Relaxed surfaces of Ti5In2Sb (I4/mmm)

Miller indices refer to the conventional cell with roughly a = 4.2 Å, c = 16.8 Å. A slab's termination, or an adsorbate's site, needn't be the most stable one. Unless it was free, the lattice is the bulk crystal's, which may come from another functional.

A (112) slab (16 In, 8 Sb and 40 Ti atoms), relaxed in r2SCAN:
64
Lattice="5.8946 0 0 0 17.8575 0 0 0 25.8284" pbc="T T F"
Sb 2.947 17.71 7.363
Ti 0 17.7 7.591
Ti 1.537 6.442 8.302
Ti 4.358 6.442 8.302
Ti 1.443 15.458 8.322
Ti 4.451 15.458 8.322
In 0 3.887 8.48
In 2.947 3.921 8.505
In 0 12.804 8.505
In 2.947 12.843 8.458
Ti 1.469 1.361 9.347
Ti 4.425 1.361 9.347
Ti 1.553 10.353 9.45
Ti 4.342 10.353 9.45
Sb 0 8.025 10.083
Ti 2.947 7.931 10.226
Ti 2.947 16.904 10.198
Sb 0 16.912 10.3
Ti 1.456 5.567 10.831
Ti 4.439 5.567 10.831
Ti 1.456 14.48 10.887
Ti 4.439 14.48 10.887
In 2.947 2.953 11.425
In 0 3 11.453
In 0 11.947 11.48
In 2.947 11.936 11.482
Ti 1.477 9.397 12.196
Ti 4.418 9.397 12.196
Ti 1.479 0.491 12.288
Ti 4.416 0.491 12.288
Ti 0 7.013 12.824
Sb 2.947 6.967 12.924
Sb 2.947 15.928 12.904
Ti 0 15.882 13.004
Ti 1.479 4.546 13.54
Ti 4.416 4.546 13.54
Ti 1.477 13.498 13.632
Ti 4.418 13.498 13.632
In 0 10.948 14.349
In 2.947 10.959 14.346
In 0 2.038 14.376
In 2.947 2.084 14.404
Ti 1.456 8.415 14.942
Ti 4.439 8.415 14.942
Ti 1.456 17.328 14.998
Ti 4.439 17.328 14.998
Sb 0 5.983 15.529
Ti 2.947 5.99 15.63
Ti 2.947 14.963 15.603
Sb 0 14.869 15.745
Ti 1.553 12.542 16.378
Ti 4.342 12.542 16.378
Ti 1.469 3.676 16.482
Ti 4.425 3.676 16.482
In 2.947 1.116 17.324
In 0 1.15 17.349
In 0 10.091 17.324
In 2.947 10.051 17.371
Ti 1.443 7.437 17.506
Ti 4.451 7.437 17.506
Ti 1.537 16.453 17.526
Ti 4.358 16.453 17.526
Ti 0 5.195 18.237
Sb 2.947 5.185 18.465

A (2 1 11) slab (18 In, 9 Sb and 45 Ti atoms), relaxed in r2SCAN with the first 28 atoms held:
72
Lattice="9.3202 0 0 2.7961 13.2719 0 0 0 25.1398" pbc="T T F"
Ti 8.388 1.691 10.523
In 2.796 5.229 10.623
Ti 6.524 8.796 10.687
Sb 10.252 12.239 10.901
Ti 1.864 2.411 11.115
In 5.592 5.978 11.179
Ti 9.32 9.516 11.279
Ti 3.728 12.959 11.493
Ti 4.66 3.131 11.707
In 8.388 6.669 11.807
Ti 2.796 10.235 11.871
Sb 3.728 0.407 12.085
Ti 7.456 3.851 12.299
In 1.864 7.418 12.363
Ti 5.592 10.955 12.463
Ti 6.524 1.127 12.677
Ti 10.252 4.571 12.891
In 4.66 8.108 12.991
Ti 8.388 11.675 13.055
Sb 9.32 1.847 13.269
Ti 3.728 5.291 13.483
In 7.456 8.858 13.547
Ti 11.184 12.395 13.647
Ti 2.796 2.567 13.861
Ti 6.524 6.011 14.075
In 10.252 9.548 14.174
Ti 4.66 13.115 14.239
Sb 5.592 3.287 14.453
Sb 2.863 7.802 7.391
In 7.336 1.333 7.543
Ti 7.299 12.976 7.799
Ti 2.003 5.189 7.931
In 0.92 2.285 8.015
Ti 5.516 8.665 8.158
Ti 9.375 12.016 8.216
In 3.8 2.971 8.513
Ti 4.694 5.923 8.491
Sb 8.401 9.322 8.459
Ti 2.772 12.877 8.829
Ti 7.358 6.695 8.997
Ti 11.298 10.017 9.066
In 6.558 3.774 9.186
Ti 2.755 0.403 9.466
Ti 10.284 7.396 9.545
Sb 4.676 10.887 9.666
In 9.291 4.536 9.843
Ti 5.611 1.021 9.93
Ti 3.749 8.119 10.158
Ti 7.45 11.559 10.25
Ti 9.342 6.723 14.679
Ti 4.618 0.559 14.842
In 3.708 10.317 14.802
Ti 8.388 3.982 15.12
Ti 2.784 7.443 15.196
Ti 7.427 1.243 15.42
Sb 1.857 4.667 15.696
Ti 5.625 8.075 15.699
In 6.437 10.932 15.706
Ti 0.949 1.85 15.898
In 9.24 11.784 16.143
Ti 4.627 5.505 16.184
Ti 8.475 8.834 16.348
Ti 3.8 2.733 16.544
In 2.777 12.461 16.844
Sb 7.437 6.225 16.945
Ti 10.979 9.598 16.942
Ti 6.464 3.537 17.148
In 2.81 0.158 17.23
Ti 10.302 6.902 17.211
Ti 3.884 8.817 17.266
Ti 8.501 2.543 17.57
In 5.725 0.946 17.807

A (1 1 10) slab (16 In, 8 Sb and 40 Ti atoms), relaxed in r2SCAN with the first 26 atoms held:
64
Lattice="5.8946 0 0 0 16.9765 0 0 0 25.966" pbc="T T F"
Ti 1.474 7.018 10.716
Ti 4.421 7.018 10.716
In 0 2.081 10.988
In 2.947 2.104 11.028
Ti 1.474 14.143 11.3
Ti 4.421 14.143 11.3
Sb 0 9.301 11.74
Ti 2.947 9.301 11.74
Ti 1.474 4.46 12.18
Ti 4.421 4.46 12.18
In 0 16.522 12.491
In 2.947 16.499 12.451
Ti 1.474 11.584 12.763
Ti 4.421 11.584 12.763
Ti 0 6.743 13.203
Sb 2.947 6.743 13.203
Ti 1.474 1.901 13.643
Ti 4.421 1.901 13.643
In 0 13.94 13.914
In 2.947 13.963 13.955
Ti 1.474 9.026 14.226
Ti 4.421 9.026 14.226
Sb 0 4.184 14.666
Ti 2.947 4.184 14.666
Ti 1.474 16.32 15.106
Ti 4.421 16.32 15.106
Sb 2.947 0.08 7.313
Ti 0 16.927 7.569
In 0 7.479 8.022
Ti 1.558 12.071 7.996
Ti 4.337 12.071 7.996
In 2.947 7.439 8.102
Ti 1.41 2.183 8.489
Ti 4.485 2.183 8.489
Ti 2.947 14.418 8.737
Sb 0 14.358 8.771
In 2.947 4.649 9.314
In 0 4.696 9.305
Ti 1.491 9.635 9.29
Ti 4.403 9.635 9.29
Ti 1.461 16.66 9.855
Ti 4.434 16.66 9.855
Ti 0 11.846 10.291
Sb 2.947 11.896 10.372
In 2.947 11.378 15.322
In 0 11.396 15.363
Ti 1.469 6.492 15.716
Ti 4.426 6.492 15.716
Sb 2.947 1.62 16.009
Ti 0 1.567 16.127
Ti 1.478 13.792 16.512
Ti 4.417 13.792 16.512
Ti 1.473 3.82 17.12
Ti 4.422 3.82 17.12
In 0 8.818 17.116
In 2.947 8.814 17.111
Ti 2.947 16.142 17.517
Sb 0 15.941 17.748
Ti 1.51 11.277 17.787
Ti 4.385 11.277 17.787
In 2.947 5.979 18.28
Ti 1.53 1.318 18.369
Ti 4.364 1.318 18.369
In 0 6.01 18.355
